Relaxed structures: amorphous SiO2/HfO2 with an oxide layer of 75% Eu and 25% P

Each slab has the added oxide between SiO2 below and HfO2 above. Learned potentials melted, quenched and relaxed it. DFT then relaxed only its middle, for up to 12 steps.

A slab (Eu6Hf24O110P2Si24), relaxed in r2SCAN:
166
Lattice="10.5 0 0 0 10.5 0 0 0 30" pbc="T T F"
O 9.397 2.346 5.415
O 0.727 4.237 5.449
O 8.346 4.826 5.423
Si 9.644 3.925 5.817
O 1.41 1.772 5.885
O 10.32 10.194 5.906
O 6.551 6.678 6.029
O 3.377 3.662 6.093
Si 10.37 1.303 6.201
Si 1.814 3.294 6.295
O 2.364 9.515 6.41
Si 7.235 5.285 6.539
O 4.699 8.564 6.634
O 6.019 4.172 6.684
Si 0.819 9.331 6.861
O 4.219 6.012 6.954
Si 5.361 7.169 7.021
Si 4.443 4.417 7.077
O 0.429 7.787 7.189
O 9.6 4.135 7.404
Si 3.451 9.07 7.538
O 9.992 1.498 7.783
O 1.483 3.366 7.893
O 7.773 5.666 8.049
O 8.122 8.559 7.957
O 2.749 7.837 8.376
O 0.869 9.965 8.361
Si 0.24 4.218 8.523
Si 1.226 7.245 8.538
O 5.928 7.349 8.549
O 4.053 10.207 8.541
O 4.112 3.984 8.601
O 0.948 5.666 8.634
Si 7.533 7.16 8.677
Si 10.428 0.563 9.036
Si 7.964 9.292 9.449
O 6.5 9.909 9.685
O 9.122 10.372 9.739
Si 5.01 0.04 9.828
O 10.419 3.643 10.016
O 0.855 1.25 10.119
Si 3.629 4.402 10.117
O 0.961 7.587 10.122
O 5.356 1.591 10.186
O 7.994 7.748 10.154
O 2.456 3.37 10.516
O 3.064 5.896 10.484
Si 1.048 2.697 10.782
O 4.091 9.94 11.01
O 4.907 4.048 11.052
Si 1.897 6.809 11.234
Si 5.203 2.514 11.536
O 2.567 8.005 12.131
O 3.98 1.897 12.347
O 1.018 5.928 12.254
Si 3.709 9.148 12.324
O 0.942 2.311 12.355
O 6.5 2.623 12.574
O 5.07 8.369 12.718
O 9.493 0.902 13.466
O 3.173 9.971 13.626
Si 0 2.254 13.663
O 9.827 3.682 13.746
O 4.32 6.054 13.715
O 6.889 6.901 13.769
Si 5.328 7.306 13.88
O 8.471 9.151 13.857
O 2.338 4.061 14.136
Hf 0.446 5.315 14.053
Si 6.247 2.77 14.189
Eu 3.3 1.675 14.272
O 4.842 3.623 14.339
O 9.464 6.703 14.376
P 9.515 10.16 14.398
Si 3.713 4.797 14.535
Si 8.155 7.592 14.487
O 0.35 9.49 14.53
O 5.709 1.363 14.855
O 0.868 1.838 14.996
O 1.929 6.392 15.102
O 7.394 3.248 15.23
Eu 2.282 8.549 15.212
O 4.962 7.998 15.318
O 9.114 0.159 15.821
O 7.649 7.94 16.009
O 0.048 4.845 16.104
O 3.82 4.97 16.182
O 2.423 0.206 16.492
Eu 7.154 1.414 16.632
Hf 0.44 1.472 17.003
Hf 1.406 5.892 17.034
O 0.773 7.704 16.975
O 4.919 0.069 17.06
Hf 5.805 8.534 17.097
Eu 8.603 4.665 17.345
O 3.526 8.669 17.375
O 9.367 2.559 17.5
Eu 9.317 8.679 17.497
P 3.489 10.204 17.515
O 7.26 9.804 17.788
O 6.392 3.921 17.93
Hf 4.787 5.047 17.857
O 5.864 6.698 17.964
O 1.613 2.298 18.297
O 10.225 0.164 18.39
O 2.932 5.746 18.47
O 8.452 6.82 18.5
O 0.039 5.141 18.698
O 6.769 1.566 18.806
O 3.215 0.223 18.893
O 5.63 8.774 19.422
O 4.33 3.603 19.493
O 0.127 8.377 19.525
O 8.194 3.804 19.804
Hf 6.748 10.362 19.835
Eu 10.252 2.921 19.896
Hf 6.784 7.187 19.917
Hf 2.975 1.936 20.018
Hf 6.413 3.056 19.951
Hf 10.048 6.593 19.997
O 8.169 8.954 20.194
Hf 10.09 10.082 20.306
Hf 3.042 5.199 20.357
O 1.884 3.609 20.459
O 5.067 5.996 20.558
O 1.219 0.923 20.689
O 8.554 0.927 20.675
O 5.046 1.224 20.662
O 1.42 6.243 20.77
O 8.304 6.245 20.853
O 3.162 2.411 22.316
O 6.662 2.413 22.317
O 10.156 2.415 22.318
O 3.161 7.663 22.328
O 6.663 7.665 22.33
O 10.155 7.667 22.331
O 3.164 5.138 22.52
O 6.666 5.138 22.522
O 10.164 5.14 22.524
O 3.163 10.384 22.514
O 6.664 10.385 22.517
O 10.163 10.387 22.517
Hf 1.413 1 22.799
Hf 4.915 0.999 22.799
Hf 8.413 1.003 22.802
Hf 1.414 6.253 22.814
Hf 4.916 6.252 22.813
Hf 8.414 6.256 22.817
Hf 3.164 3.662 23.902
Hf 6.665 3.662 23.905
Hf 10.164 3.664 23.905
Hf 3.164 8.918 23.909
Hf 6.664 8.918 23.911
Hf 10.163 8.919 23.912
O 1.413 2.37 24.27
O 4.914 2.369 24.271
O 8.412 2.37 24.277
O 1.417 4.81 24.336
O 4.914 4.809 24.335
O 8.415 4.811 24.337
O 1.411 7.623 24.284
O 4.913 7.622 24.285
O 8.411 7.624 24.292
O 1.415 10.065 24.33
O 4.912 10.065 24.331
O 8.414 10.067 24.333

A slab (Eu6Hf24O110P2Si24), relaxed in r2SCAN:
166
Lattice="10.5 0 0 0 10.5 0 0 0 30" pbc="T T F"
O 9.19 0.723 5.428
O 6.332 1.3 5.407
O 3.861 0.31 5.571
O 1.359 10.039 5.654
O 3.289 8.157 5.834
O 3.444 5.372 5.987
Si 7.74 1.018 6.182
Si 2.856 9.693 6.217
Si 10.483 0.13 6.299
Si 4.929 1.329 6.261
O 4.402 2.863 6.341
Si 3.821 6.833 6.613
O 5.456 6.79 6.631
Si 3.469 4.04 6.937
O 7.414 4.981 6.9
O 1.947 3.514 6.986
O 8.003 7.577 6.996
O 7.447 10.14 6.964
O 9.841 3.925 7.135
O 0.426 1.409 7.169
O 7.867 2.301 7.168
O 9.927 9.384 7.173
Si 6.879 6.454 7.325
Si 0.567 2.962 7.561
Si 8.284 3.799 7.596
Si 8.409 9.022 7.602
O 5.157 0.792 7.795
O 3.045 9.826 7.847
O 3.082 6.84 8.092
O 3.98 4.497 8.442
O 5.314 8.679 8.615
Si 4.472 10.071 8.62
O 6.716 6.516 8.944
O 0.556 2.949 9.179
O 8.104 3.951 9.188
O 8.279 9.181 9.194
Si 3.409 5.792 9.26
Si 5.676 7.508 9.704
O 2.199 5.432 10.228
O 4.466 6.569 10.187
O 4.276 10.418 10.169
O 2.584 1.934 10.332
Si 1.086 2.524 10.631
O 5.898 3.213 10.642
Si 7.388 3.872 10.618
Si 8.988 9.021 10.679
O 0.068 9.402 10.762
O 8.949 7.392 10.968
O 6.381 7.88 11.107
Si 3.375 0.797 11.17
O 7.257 5.338 11.275
O 0.23 1.381 11.373
Si 7.563 6.871 11.567
O 1.181 3.726 11.724
O 8.218 3.054 11.785
Si 2.333 4.866 11.754
O 3.82 4.191 11.946
O 8.202 9.776 11.873
Si 0.667 10.4 11.918
O 2.307 10.359 11.93
Si 4.979 3.087 11.995
O 4.382 1.585 12.178
O 2.164 6.094 12.796
O 7.612 6.943 13.204
Si 7.663 3.148 13.306
O 6.021 3.256 13.279
O 0.099 10.118 13.39
O 8.223 4.566 13.978
Eu 8.578 10.19 13.956
O 8.177 1.974 14.279
Si 2.655 5.774 14.333
O 2.321 4.197 14.449
P 8.111 6.059 14.364
O 4.206 6.093 14.605
O 9.416 6.582 14.874
O 7.075 6.233 15.461
O 1.819 6.567 15.546
O 7.905 9.348 16.126
O 1.963 9.835 16.136
O 0.294 1.598 16.219
Eu 1.532 3.701 16.344
Eu 5.098 5.941 16.524
O 2.818 1.76 16.63
Eu 8.726 2.466 16.628
Si 1.567 0.753 16.812
Eu 4.931 2.412 16.763
Hf 1.736 8.05 16.844
O 6.824 1.298 16.852
Eu 8.583 7.296 16.938
O 6.5 4.093 17.1
O 9.999 4.278 17.107
O 3.552 4.364 17.188
O 3.808 7.928 17.202
O 10.374 8.508 17.196
Hf 7.22 10.135 17.824
O 4.983 10.164 17.809
O 6.144 8.003 17.865
P 4.768 8.695 18.125
O 1.249 0.491 18.424
O 8.932 0.594 18.415
O 8.361 5.781 18.721
O 1.478 5.611 18.761
O 4.941 2.893 18.94
O 8.473 3.116 18.906
O 1.506 3.165 18.879
O 5.049 5.55 18.937
O 8.489 8.573 18.929
O 1.583 8.331 18.99
Hf 6.764 4.305 19.13
Hf 10.209 4.396 19.115
Hf 10.326 9.565 19.086
Hf 3.219 4.477 19.214
O 4.358 8.473 19.573
O 6.733 0.597 19.895
Hf 8.533 1.645 20.301
Hf 1.558 1.682 20.279
Hf 1.346 6.912 20.342
O 3.275 0.675 20.407
Hf 5.025 1.581 20.432
Hf 8.405 7.104 20.377
O 10.14 5.853 20.544
Hf 5.218 6.862 20.494
O 10.309 0.542 20.57
O 3.228 6.127 20.612
O 6.855 5.707 20.687
O 6.753 3.018 20.838
O 10.209 3.089 20.782
O 10.243 8.351 20.822
O 3.217 3.226 20.859
O 6.723 8.227 20.918
O 1.493 1.966 22.474
O 4.989 1.967 22.475
O 8.492 1.966 22.475
O 1.493 7.217 22.478
O 4.99 7.216 22.479
O 8.489 7.218 22.479
O 1.49 4.488 22.666
O 4.991 4.489 22.671
O 8.491 4.489 22.669
O 1.49 9.738 22.669
O 4.994 9.741 22.668
O 8.49 9.738 22.672
Hf 3.24 3.371 22.959
Hf 6.74 3.371 22.959
Hf 10.241 3.37 22.959
Hf 3.242 8.621 22.962
Hf 6.739 8.62 22.965
Hf 10.241 8.62 22.963
Hf 1.491 0.705 24.055
Hf 4.992 0.705 24.057
Hf 8.492 0.704 24.058
Hf 1.491 5.954 24.057
Hf 4.99 5.955 24.06
Hf 8.491 5.955 24.058
O 3.24 1.994 24.432
O 6.742 1.989 24.427
O 10.241 1.99 24.428
O 3.241 7.245 24.434
O 6.738 7.24 24.434
O 10.241 7.241 24.432
O 3.238 4.803 24.486
O 6.742 4.799 24.488
O 10.241 4.801 24.486
O 6.74 10.049 24.493
O 3.242 10.055 24.485
O 10.242 10.051 24.49

A slab (Eu6Hf24O110P2Si24), relaxed in r2SCAN:
166
Lattice="10.5 0 0 0 10.5 0 0 0 30" pbc="T T F"
O 3.067 4.83 5.449
O 4.667 7.1 5.517
O 5.625 4.54 5.569
O 2.52 8.545 5.644
O 5.421 1.825 5.829
O 1.335 2.779 5.858
O 0.708 10.421 5.901
Si 4.436 5.567 5.963
O 0.04 7.7 5.978
O 4.965 9.688 5.961
O 9.241 5.176 6.089
O 3.071 0.876 6.35
O 7.597 3.036 6.328
Si 4.02 8.399 6.253
Si 5.995 3.208 6.433
Si 1.106 8.886 6.361
Si 1.522 1.25 6.464
Si 2.011 4.146 6.491
Si 4.64 0.647 6.595
Si 10.241 6.297 6.756
O 1.077 5.396 6.945
Si 8.636 4.002 7.058
O 4.352 5.691 7.583
O 9.753 3.099 7.799
O 2.792 3.655 7.844
O 3.855 8.33 7.883
O 1.115 1.322 8.009
O 5.402 3.393 7.958
O 1.316 8.785 7.988
O 5.012 0.699 8.179
O 7.817 4.798 8.215
O 9.558 6.74 8.176
Si 4.153 4.334 8.442
Si 10.461 2.067 8.817
Si 2.661 8.774 8.905
Si 8.626 5.834 9.144
O 3.016 10.212 9.553
Si 4.43 0.502 9.668
O 9.543 1.117 9.765
O 0.772 3.075 9.844
O 7.632 6.917 9.807
O 4.201 4.746 9.975
O 2.535 7.738 10.14
O 4.168 1.894 10.448
O 9.15 4.896 10.356
O 5.466 10.166 10.582
Si 9.603 0.83 11.405
Si 0.878 3.236 11.443
Si 7.294 6.913 11.378
Si 4.628 5.206 11.46
O 6.093 5.853 11.615
O 0.042 10.001 11.645
Si 2.833 7.63 11.735
O 6.791 8.336 11.812
Si 3.839 2.454 11.932
Si 9.448 5.165 11.928
O 2.363 3.028 11.961
O 0.503 4.75 12.007
O 3.443 6.15 12.015
Si 5.539 9.323 11.951
O 10.389 2.121 12.058
O 8.237 0.655 12.193
O 4.801 3.785 12.24
O 8.679 6.574 12.21
O 4.048 8.648 12.177
O 1.49 7.985 12.578
O 8.757 4.168 13.018
Si 0.777 9.444 12.985
O 4.219 1.589 13.204
O 5.816 9.993 13.367
O 1.91 10.376 13.556
O 10.072 9.304 14.154
Eu 7.692 0.246 14.268
Eu 5.458 3.054 14.465
P 8.308 4.019 14.494
Eu 3.82 10.137 14.513
O 7.882 2.555 14.604
O 7.051 4.871 14.706
O 4.154 4.796 14.9
O 5.872 1.067 15.516
O 9.324 4.469 15.528
Si 10.063 9.118 15.817
O 3.411 8.203 15.861
O 6.604 8.29 16.146
O 9.865 7.551 16.184
O 3.371 0.878 16.264
O 8.767 10.019 16.28
P 4.218 4.853 16.418
O 0.928 9.667 16.52
Eu 7.748 6.361 16.581
O 0.779 2.334 16.767
O 4.824 3.431 16.791
O 5.308 5.898 16.864
O 2.898 5.201 17.039
Hf 4.774 7.913 17.147
Eu 1.56 7.137 17.193
Hf 5.058 1.365 17.348
Hf 1.719 0.871 17.409
Eu 9.877 3.724 17.715
Hf 7.272 9.575 17.697
O 5.255 9.813 17.728
O 6.998 1.17 18.126
O 7.884 4.793 18.158
O 0.354 5.526 18.442
O 7.3 7.624 18.504
O 3.453 7.565 18.619
O 3.507 1.479 18.706
O 0.493 8.091 18.889
O 0.553 0.751 19.098
O 7.615 9.777 19.665
O 9.101 2.902 19.834
O 6.136 2.988 20
Hf 7.431 4.488 20.072
Hf 7.328 1.242 20.152
O 2.02 3.251 20.203
Hf 0.245 6.501 20.175
Hf 0.235 9.531 20.299
Hf 3.691 2.13 20.547
Hf 0.439 2.188 20.619
Hf 3.544 7.751 20.623
Hf 7.263 7.889 20.558
O 5.406 8.381 20.643
O 6.2 5.891 20.719
O 2.058 8.934 20.682
O 9.402 8.065 20.782
O 5.523 0.775 20.911
O 9.095 5.524 20.855
O 2.135 6.178 20.887
O 9.339 0.598 20.964
O 2.146 0.938 21.028
O 0.405 4.226 22.489
O 3.903 4.224 22.491
O 7.402 4.225 22.489
O 0.404 9.476 22.488
O 3.903 9.474 22.489
O 7.404 9.475 22.486
O 0.406 1.503 22.682
O 3.905 1.502 22.683
O 7.404 1.502 22.682
O 0.405 6.752 22.683
O 3.904 6.751 22.686
O 7.405 6.751 22.682
Hf 2.154 0.389 22.973
Hf 5.654 0.389 22.971
Hf 9.155 0.389 22.971
Hf 2.154 5.638 22.974
Hf 5.654 5.638 22.974
Hf 9.155 5.638 22.973
Hf 0.405 2.974 24.072
Hf 3.905 2.973 24.073
Hf 7.404 2.974 24.072
Hf 0.405 8.225 24.072
Hf 3.905 8.224 24.073
Hf 7.405 8.224 24.07
O 2.152 4.269 24.449
O 5.654 4.27 24.448
O 9.154 4.267 24.445
O 2.152 9.519 24.446
O 5.655 9.52 24.445
O 9.153 9.518 24.443
O 2.155 1.827 24.497
O 5.654 1.828 24.497
O 9.154 1.827 24.496
O 2.154 7.078 24.498
O 5.656 7.079 24.496
O 9.155 7.077 24.497

A slab (Eu6Hf24O110P2Si24), relaxed in r2SCAN:
166
Lattice="10.5 0 0 0 10.5 0 0 0 30" pbc="T T F"
O 4.816 9.271 5.488
O 5.303 1.534 5.614
O 2.946 6.941 5.711
O 7.318 10.379 5.699
O 1.127 8.597 5.802
O 5.71 4.229 5.915
Si 5.718 0.02 6.062
O 1.994 0.681 6.132
O 5.503 6.865 6.196
Si 4.252 7.87 6.204
O 0.053 6.23 6.279
O 7.854 5.862 6.414
Si 1.434 7.113 6.397
O 9.991 10.393 6.405
Si 5.011 2.874 6.497
O 3.381 3.003 6.462
O 0.699 2.908 6.572
Si 1.025 9.971 6.631
Si 8.499 0.38 6.711
O 8.59 2.023 6.689
Si 6.28 5.552 6.703
Si 2.096 2.129 6.888
Si 9.253 5.872 7.246
Si 9.8 2.844 7.419
O 5.594 0.103 7.685
O 3.852 8.416 7.671
O 9.397 4.352 7.785
O 5.571 2.79 8.041
O 1.685 7.072 8.017
O 1.512 9.627 8.161
O 8.112 10.235 8.155
O 6.005 5.307 8.304
O 2.183 1.842 8.492
O 9.069 6.907 8.51
Si 2.499 8.381 8.553
O 10.091 1.973 8.755
Si 6.66 10.375 8.867
Si 5.738 3.947 9.18
O 4.139 4.204 9.503
O 6.21 8.956 9.531
Si 1.05 2.102 9.636
O 6.551 0.965 10.033
O 2.984 8.194 10.04
Si 9.218 7.018 10.199
O 1.714 3.433 10.41
O 6.452 3.68 10.594
O 10.397 8.106 10.624
O 0.776 0.999 10.765
Si 3.16 4.125 10.769
O 7.734 7.422 10.873
Si 6.348 8.299 10.994
O 9.715 5.687 11.053
O 3.011 5.688 11.272
Si 3.343 7.284 11.328
O 8.674 0.297 11.352
Si 7.102 0.548 11.495
O 4.996 7.496 11.505
O 4.09 3.232 11.829
Si 10.18 0.675 11.936
Si 5.707 3.272 12.034
O 6.459 9.625 12.014
Si 0.599 8.303 12.132
O 2.213 7.935 12.329
O 6.515 1.788 12.42
O 0.306 9.817 12.598
Si 9.973 5.69 12.718
O 9.862 1.918 12.855
O 10.357 7.225 13.077
O 6.195 4.185 13.225
O 0.651 4.742 13.361
O 8.605 5.249 13.412
Eu 8.249 3.045 13.823
O 7.744 8.406 14.352
Eu 6.702 6.18 14.489
O 2.124 2.876 14.686
Si 0.948 3.945 14.801
O 4.731 6.904 14.856
O 8.031 1.292 15.287
O 10.027 3.225 15.261
Eu 6.332 10.303 15.272
O 5.352 2.118 15.442
P 8.572 8.196 15.673
O 10.039 8.541 15.729
O 7.045 4.056 15.92
Eu 2.954 1.455 16.135
O 1.291 4.959 16.08
Eu 3.073 6.464 16.06
O 8.161 6.798 16.129
O 0.86 0.666 16.239
P 5.732 3.327 16.27
O 4.394 10.073 16.255
Hf 9.65 1.558 16.376
O 4.546 4.322 16.372
O 7.821 9.298 16.541
O 2.817 8.077 17.693
O 5.924 2.911 17.79
Eu 0.76 9.39 17.795
O 9.653 2.978 17.887
O 2.652 2.942 17.991
O 9.341 0.423 18.101
O 2.712 0.273 18.198
O 6.156 0.275 18.181
O 2.707 5.5 18.209
O 6.075 8.245 18.198
Hf 0.893 4.33 18.328
O 6.108 5.393 18.34
O 9.646 5.458 18.251
O 9.411 8.28 18.304
Hf 4.385 9.495 18.277
Hf 7.92 4.388 18.424
Hf 4.326 4.256 18.582
Hf 7.769 9.392 18.628
O 7.795 2.806 19.648
Hf 2.547 1.587 19.685
Hf 6.091 1.56 19.694
Hf 9.643 1.641 19.696
O 0.841 2.858 19.739
Hf 6.051 6.92 19.721
Hf 9.639 6.928 19.717
Hf 2.601 6.965 19.686
O 0.936 7.999 19.729
O 4.397 2.762 19.886
O 4.274 8.056 19.878
O 4.398 0.249 20.108
O 0.801 0.37 20.096
O 0.917 5.478 20.083
O 7.912 5.474 20.123
O 7.773 7.982 20.105
O 7.85 0.301 20.191
O 4.337 5.512 20.182
O 2.609 1.421 21.792
O 6.104 1.417 21.794
O 9.609 1.416 21.798
O 2.611 6.671 21.8
O 6.106 6.667 21.803
O 9.606 6.667 21.802
O 2.603 4.144 21.995
O 6.105 4.143 21.994
O 9.609 4.14 21.993
O 2.605 9.395 21.997
O 6.107 9.39 21.993
O 9.606 9.391 21.989
Hf 0.855 0.007 22.279
Hf 4.357 0.005 22.28
Hf 7.856 0.006 22.279
Hf 0.856 5.255 22.287
Hf 4.355 5.257 22.288
Hf 7.858 5.257 22.285
Hf 2.606 2.668 23.38
Hf 6.104 2.67 23.378
Hf 9.607 2.67 23.38
Hf 2.606 7.921 23.384
Hf 6.107 7.919 23.384
Hf 9.607 7.923 23.382
O 7.849 1.378 23.75
O 0.864 1.375 23.752
O 4.358 1.375 23.752
O 0.854 3.815 23.812
O 4.352 3.815 23.808
O 7.858 3.817 23.805
O 0.862 6.627 23.756
O 4.356 6.624 23.762
O 7.858 6.627 23.758
O 0.852 9.068 23.806
O 4.357 9.065 23.806
O 7.857 9.068 23.806

A slab (Eu6Hf24O110P2Si24), relaxed in r2SCAN:
166
Lattice="10.5 0 0 0 10.5 0 0 0 29" pbc="T T F"
O 5.42 7.312 5.05
O 3.835 1.949 5.051
O 4.566 9.791 5.133
O 7.179 9.641 5.211
O 4.214 4.76 5.298
O 2.009 0.063 5.484
O 0.617 8.298 5.541
O 9.753 10.49 5.543
O 2.869 7.014 5.589
Si 5.799 8.831 5.616
Si 3.579 0.453 5.694
O 0.619 5.64 5.677
Si 4.319 6.324 5.793
O 7.817 1.751 5.9
Si 3.627 3.347 5.897
Si 8.202 0.136 6.023
Si 0.658 9.84 6.039
O 2.006 3.444 6.075
Si 1.352 7.005 6.137
O 9.778 3.491 6.185
Si 0.667 4.243 6.507
Si 8.435 2.931 6.885
O 5.976 8.555 7.209
O 3.978 0.544 7.272
O 4.425 3.103 7.293
O 7.401 4.099 7.408
O 4.625 6.351 7.396
O 0.725 9.852 7.648
O 8.092 10.269 7.618
O 1.272 7.04 7.771
Si 4.677 1.736 8.131
O 0.771 4.534 8.106
Si 5.634 7.336 8.222
O 8.822 2.155 8.252
O 6.238 1.427 8.455
Si 1.033 8.498 8.562
Si 7.788 0.97 8.666
O 6.863 6.361 8.672
Si 7.053 4.765 8.873
O 3.044 4.526 9.413
O 2.403 8.77 9.37
O 5.678 4.194 9.506
O 4.922 7.954 9.54
O 10.242 8.363 9.497
O 4.055 2.092 9.587
Si 1.43 4.524 9.597
O 8.249 4.48 9.929
Si 4.253 3.658 10.034
O 7.887 0.42 10.171
Si 3.59 8.35 10.366
O 1.011 3.197 10.477
O 1.095 5.796 10.564
Si 10.026 8.631 11.076
O 3.881 9.751 11.227
O 3.179 7.154 11.373
O 10.163 10.208 11.42
Si 8.202 4.112 11.532
Si 7.415 1.037 11.566
O 7.468 2.629 11.596
O 4.236 3.73 11.64
O 8.732 7.941 11.645
Si 1.651 6.699 11.83
O 5.834 0.674 11.926
O 0.841 8.103 11.868
Si 0.588 3.175 12.064
O 9.722 4.057 12.133
O 7.297 5.097 12.356
O 5.725 8.707 12.442
P 4.905 9.947 12.38
O 0.189 1.77 12.75
Si 9.908 0.356 12.88
O 8.232 0.511 12.858
O 1.909 3.658 12.918
Eu 7.205 7.164 12.916
Si 3.523 3.898 13.064
O 1.396 6.176 13.302
O 3.968 5.409 13.609
O 4.3 10.406 13.668
O 4.065 2.854 14.15
O 10.305 10.036 14.193
Eu 6.158 1.758 14.344
Eu 0.085 7.413 14.618
O 8.354 7.659 14.745
O 8.129 2.619 14.787
O 6.006 6.219 14.807
P 4.476 6.075 14.938
O 3.813 7.412 15.148
O 9.535 5.52 15.697
O 6.209 0.011 15.791
O 2.491 0.622 15.982
Eu 2.635 2.752 16.025
Eu 4.148 9.556 16.033
O 0.4 2.612 16.099
Hf 9.118 3.579 16.087
O 4.172 5.041 16.052
Eu 0.275 0.28 16.332
Hf 7.716 6.545 16.269
O 5.655 2.362 16.391
O 0.771 8.5 16.412
O 7.272 4.604 16.75
O 6.204 7.368 17.316
Hf 5.469 4.059 17.361
Hf 6.789 0.877 17.494
O 8.461 2.334 17.646
O 8.266 10.028 17.815
O 3.652 3.13 18.01
O 3.116 9.354 18.028
O 2.113 6.52 18.248
O 8.468 6.552 18.181
Hf 1.344 8.379 18.324
O 5.428 0.025 18.563
O 0.33 10.243 18.583
O 6.164 2.837 18.97
O 5.085 5.348 18.976
Hf 6.525 6.853 19.177
O 9.893 4.263 19.305
Hf 8.28 3.059 19.486
Hf 9.131 9.766 19.527
Hf 3.414 6.38 19.647
O 10.277 7.928 19.554
Hf 4.049 9.743 19.725
Hf 9.454 6.106 19.825
O 4.926 7.885 19.771
Hf 4.185 2.937 19.879
O 8.213 1.123 20.119
O 7.621 4.981 20.139
O 3.348 1.175 20.171
O 2.915 4.53 20.249
O 7.783 8.145 20.167
O 2.488 8.233 20.199
O 0.881 2.9 21.762
O 6.127 2.916 21.76
O 0.885 6.403 21.763
O 6.13 6.406 21.761
O 0.878 9.909 21.756
O 6.128 9.904 21.753
O 8.66 6.404 21.95
O 3.405 9.909 21.948
O 3.405 2.91 21.96
O 8.655 2.91 21.955
O 3.408 6.407 21.956
O 8.652 9.905 21.959
Hf 2.29 1.158 22.242
Hf 7.543 1.158 22.242
Hf 2.292 4.658 22.247
Hf 7.539 4.658 22.245
Hf 2.292 8.158 22.24
Hf 7.541 8.153 22.241
Hf 4.876 2.909 23.346
Hf 10.126 2.905 23.344
Hf 4.878 6.408 23.346
Hf 10.125 6.404 23.343
Hf 4.876 9.908 23.336
Hf 10.128 9.905 23.341
O 0.919 1.153 23.715
O 6.168 1.159 23.709
O 0.919 4.654 23.717
O 6.17 4.661 23.72
O 0.92 8.16 23.71
O 6.17 8.158 23.713
O 3.729 1.156 23.767
O 8.979 1.159 23.769
O 3.728 4.661 23.777
O 8.978 4.658 23.771
O 3.729 8.162 23.767
O 8.979 8.151 23.769
